Relaxed structures from a DFT study of these cases:
- the etch reaction CoCl2(s) + 2 H(Me2amd)(g) → Co(Me2amd)2(g) + 2 HCl(g) (Me2amd = N,N'-dimethylacetamidinate) of bulk CoCl2 (R-3m)
- the reaction Co* + 2 Cl* + 2 H(Me2amd)(g) → Co(Me2amd)2(g) + 2 HCl(g) (Me2amd = N,N'-dimethylacetamidinate) at the added Co atom (originally bonded to 4 Cl) on CoCl2(10-14) with one added CoCl2 unit
- the added Co atom (originally bonded to 4 Cl) carrying 1 Me2amd (the surface has 1 Cl fewer; Me2amd = N,N'-dimethylacetamidinate) on CoCl2(10-14) with one added CoCl2 unit
- the added Co atom (originally bonded to 4 Cl) carrying 2 Me2amd (the surface has 2 Cl fewer; Me2amd = N,N'-dimethylacetamidinate) on CoCl2(10-14) with one added CoCl2 unit
- the reaction Co* + 2 Cl* → CoCl2(g) at the added Co atom (originally bonded to 4 Cl) on CoCl2(10-14) with one added CoCl2 unit
- the reaction Co(Me2amd)* + Cl* + H(Me2amd)(g) → Co(Me2amd)2* + HCl(g) (Me2amd = N,N'-dimethylacetamidinate) at the added Co atom (originally bonded to 4 Cl) on CoCl2(10-14) with one added CoCl2 unit
- the reaction Co(Me2amd)2* → Co(Me2amd)2(g) (Me2amd = N,N'-dimethylacetamidinate) at the added Co atom (originally bonded to 4 Cl) on CoCl2(10-14) with one added CoCl2 unit

They can include metastable forms and reference structures, such as a clean host or a free molecule. Learned potentials proposed many of the starting structures, and made any amorphous part.

A slab (48 Cl and 24 Co atoms, net moment 72 μB), relaxed in r2SCAN+rVV10 with the first 18 atoms held:
72
Lattice="12.6963 0 0 4.9352 11.6979 0 0 0 30" pbc="T T F"
Cl 12.586 0.162 6.004
Cl 2.826 2.115 6
Cl 5.766 4.064 6.002
Cl 8.706 6.013 6.003
Cl 11.646 7.96 6.004
Cl 14.584 9.909 6.005
Cl 7.898 0.851 6.411
Cl 10.836 2.801 6.411
Cl 13.774 4.753 6.413
Cl 4.016 6.702 6.414
Cl 6.955 8.65 6.414
Cl 9.894 10.598 6.411
Co 10.335 0.365 6.519
Co 13.272 2.317 6.518
Co 3.514 4.268 6.518
Co 6.454 6.216 6.52
Co 9.395 8.165 6.52
Co 12.332 10.114 6.519
Co 7.809 0.984 8.786
Co 10.741 2.955 8.823
Co 13.669 4.92 8.834
Co 6.841 8.813 8.834
Co 9.79 10.747 8.823
Cl 10.198 0.563 8.855
Cl 5.452 1.401 8.908
Cl 13.136 2.526 8.85
Cl 8.341 3.319 8.908
Cl 3.379 4.484 8.858
Cl 11.28 5.302 8.866
Cl 6.307 6.426 8.86
Co 3.903 6.873 8.862
Cl 14.23 7.258 8.94
Cl 9.255 8.374 8.851
Cl 4.468 9.205 8.94
Cl 12.205 10.317 8.854
Cl 7.417 11.163 8.866
Cl 0.04 0.013 11.282
Cl 7.775 1.036 11.337
Co 5.299 1.511 11.339
Cl 2.944 1.962 11.293
Cl 10.657 3.044 11.26
Co 8.299 3.504 11.338
Cl 5.905 3.854 11.296
Cl 13.587 4.969 11.271
Co 11.213 5.398 11.318
Cl 8.8 5.847 11.294
Cl 3.836 6.973 11.337
Cl 11.724 7.765 11.282
Cl 6.827 8.908 11.271
Cl 14.699 9.737 11.291
Cl 9.739 10.859 11.26
Co 7.355 11.263 11.317
Co 14.143 7.308 11.457
Co 4.456 9.304 11.458
Co 13.764 11.147 12.814
Co 12.571 0.149 13.628
Co 2.809 2.127 13.647
Co 5.743 4.101 13.641
Co 8.702 6.036 13.648
Co 11.665 7.971 13.628
Cl 5.267 1.66 13.735
Cl 8.175 3.589 13.735
Cl 11.078 5.481 13.71
Cl 7.33 11.42 13.709
Cl 13.917 7.418 13.78
Cl 4.442 9.557 13.78
Cl 10.29 0.661 13.988
Cl 12.079 10.272 13.987
Cl 13.27 2.283 14.21
Cl 3.497 4.283 14.153
Cl 6.447 6.241 14.152
Cl 9.427 8.156 14.211

A slab (48 Cl and 24 Co atoms, net moment 72 μB), relaxed in r2SCAN+rVV10 with the first 18 atoms held:
72
Lattice="12.6963 0 0 4.9352 11.6979 0 0 0 30" pbc="T T F"
Cl 12.586 0.162 6.004
Cl 2.826 2.115 6
Cl 5.766 4.064 6.002
Cl 8.706 6.013 6.003
Cl 11.646 7.96 6.004
Cl 14.584 9.909 6.005
Cl 7.898 0.851 6.411
Cl 10.836 2.801 6.411
Cl 13.774 4.753 6.413
Cl 4.016 6.702 6.414
Cl 6.955 8.65 6.414
Cl 9.894 10.598 6.411
Co 10.335 0.365 6.519
Co 13.272 2.317 6.518
Co 3.514 4.268 6.518
Co 6.454 6.216 6.52
Co 9.395 8.165 6.52
Co 12.332 10.114 6.519
Co 7.789 1.012 8.823
Co 10.731 2.958 8.828
Co 13.67 4.909 8.828
Co 3.912 6.86 8.828
Co 6.85 8.809 8.828
Co 9.789 10.758 8.826
Cl 10.193 0.578 8.855
Cl 5.41 1.409 8.884
Cl 13.133 2.527 8.855
Cl 8.347 3.361 8.879
Cl 3.377 4.477 8.855
Cl 11.287 5.308 8.88
Cl 6.314 6.427 8.857
Cl 14.226 7.26 8.879
Cl 9.253 8.376 8.856
Cl 4.468 9.211 8.883
Cl 12.192 10.327 8.855
Cl 7.407 11.159 8.88
Cl 7.734 1.104 11.274
Co 5.355 1.495 11.337
Cl 2.95 1.936 11.302
Cl 10.666 3.052 11.274
Co 8.284 3.459 11.324
Cl 5.885 3.883 11.303
Cl 13.609 5.004 11.272
Co 11.228 5.4 11.327
Cl 8.822 5.838 11.298
Cl 3.848 6.954 11.275
Co 14.159 7.358 11.323
Cl 11.759 7.785 11.3
Cl 6.788 8.904 11.276
Co 4.407 9.302 11.331
Cl 14.699 9.737 11.3
Cl 9.726 10.848 11.275
Co 7.344 11.255 11.327
Cl 4.942 11.684 11.301
Co 12.547 0.192 13.638
Co 2.791 2.139 13.638
Co 5.732 4.092 13.64
Co 8.669 6.03 13.635
Co 11.612 7.984 13.641
Co 14.543 9.943 13.637
Cl 5.245 1.659 13.746
Cl 8.185 3.611 13.743
Cl 11.123 5.553 13.734
Cl 14.055 7.511 13.74
Cl 4.296 9.463 13.747
Cl 7.239 11.41 13.742
Cl 10.293 0.398 14.146
Cl 13.234 2.344 14.146
Cl 6.419 6.244 14.144
Cl 12.291 10.144 14.139
Cl 3.48 4.29 14.152
Cl 9.36 8.18 14.157
